Relaxed structures: CuInGa4Se8

In CuInGa4Se8, every Se atom was replaced by S or Te. Each began in the structure of CuInGa4Se8, and the atoms and the lattice relaxed within its symmetry.

CuInGa4Se8 (P-42m), relaxed in PBEsol (our DFT code):
{"group": "P-42m", "cell": {"a": 5.451, "c": 11.267}, "sites": [["Cu", "1a", 0, 0, 0], ["Ga", "4m", 0, 0.5, 0.237], ["In", "1b", 0.5, 0.5, 0.5], ["Se", "4n", 0.218, 0.218, 0.3738], ["Se", "4n", 0.2651, 0.2651, 0.8893]]}

CuInGa4Se8 (P-42m), relaxed in SG4 (VASP):
{"group": "P-42m", "cell": {"a": 5.442, "c": 11.247}, "sites": [["Cu", "1a", 0, 0, 0], ["Ga", "4m", 0, 0.5, 0.237], ["In", "1b", 0.5, 0.5, 0.5], ["Se", "4n", 0.217, 0.217, 0.3741], ["Se", "4n", 0.2663, 0.2663, 0.8895]]}

CuInGa4Se8 (P-42m), relaxed in r2SCAN+rVV10 (our DFT code):
{"group": "P-42m", "cell": {"a": 5.459, "c": 11.341}, "sites": [["Cu", "1a", 0, 0, 0], ["Ga", "4m", 0, 0.5, 0.2376], ["In", "1b", 0.5, 0.5, 0.5], ["Se", "4n", 0.2212, 0.2212, 0.3728], ["Se", "4n", 0.2634, 0.2634, 0.8863]]}

CuInGa4S8 (P-42m), relaxed in PBEsol (our DFT code):
{"group": "P-42m", "cell": {"a": 5.181, "c": 10.834}, "sites": [["Cu", "1a", 0, 0, 0], ["Ga", "4m", 0, 0.5, 0.2361], ["In", "1b", 0.5, 0.5, 0.5], ["S", "4n", 0.2234, 0.2234, 0.3701], ["S", "4n", 0.2603, 0.2603, 0.8855]]}

CuInGa4S8 (P-42m), relaxed in SG4 (VASP):
{"group": "P-42m", "cell": {"a": 5.168, "c": 10.819}, "sites": [["Cu", "1a", 0, 0, 0], ["Ga", "4m", 0, 0.5, 0.236], ["In", "1b", 0.5, 0.5, 0.5], ["S", "4n", 0.2229, 0.2229, 0.3702], ["S", "4n", 0.2614, 0.2614, 0.8853]]}

CuInGa4Te8 (P-42m), relaxed in PBEsol (our DFT code):
{"group": "P-42m", "cell": {"a": 5.911, "c": 12.036}, "sites": [["Cu", "1a", 0, 0, 0], ["Ga", "4m", 0, 0.5, 0.2372], ["In", "1b", 0.5, 0.5, 0.5], ["Te", "4n", 0.2169, 0.2169, 0.3757], ["Te", "4n", 0.2644, 0.2644, 0.8932]]}

CuInGa4Te8 (P-42m), relaxed in SG4 (VASP):
{"group": "P-42m", "cell": {"a": 5.894, "c": 11.98}, "sites": [["Cu", "1a", 0, 0, 0], ["Ga", "4m", 0, 0.5, 0.2372], ["In", "1b", 0.5, 0.5, 0.5], ["Te", "4n", 0.2151, 0.2151, 0.3764], ["Te", "4n", 0.2663, 0.2663, 0.894]]}

CuInGa4Te8 (P-42m), relaxed in r2SCAN+rVV10 (our DFT code):
{"group": "P-42m", "cell": {"a": 5.931, "c": 12.152}, "sites": [["Cu", "1a", 0, 0, 0], ["Ga", "4m", 0, 0.5, 0.2378], ["In", "1b", 0.5, 0.5, 0.5], ["Te", "4n", 0.2207, 0.2207, 0.3744], ["Te", "4n", 0.2621, 0.2621, 0.89]]}

CuInGa4S8 (P-42m), held on the lattice of CuInGa4Se8, relaxed in r2SCAN (our DFT code):
{"group": "P-42m", "cell": {"a": 5.49, "c": 11.457}, "sites": [["Cu", "1a", 0, 0, 0], ["Ga", "4m", 0, 0.5, 0.2387], ["In", "1b", 0.5, 0.5, 0.5], ["S", "4n", 0.2402, 0.2402, 0.8718], ["S", "4n", 0.2444, 0.2444, 0.3634]]}

CuInGa4S8 (P-42m), held on the lattice of CuInGa4Se8, relaxed in PBEsol (our DFT code):
{"group": "P-42m", "cell": {"a": 5.452, "c": 11.267}, "sites": [["Cu", "1a", 0, 0, 0], ["Ga", "4m", 0, 0.5, 0.2372], ["In", "1b", 0.5, 0.5, 0.5], ["S", "4n", 0.2406, 0.2406, 0.3641], ["S", "4n", 0.2422, 0.2422, 0.8767]]}

CuInGa4S8 (P-42m), held on the lattice of CuInGa4Se8, relaxed in SG4 (VASP):
{"group": "P-42m", "cell": {"a": 5.442, "c": 11.247}, "sites": [["Cu", "1a", 0, 0, 0], ["Ga", "4m", 0, 0.5, 0.2376], ["In", "1b", 0.5, 0.5, 0.5], ["S", "4n", 0.2403, 0.2403, 0.3644], ["S", "4n", 0.2427, 0.2427, 0.8759]]}
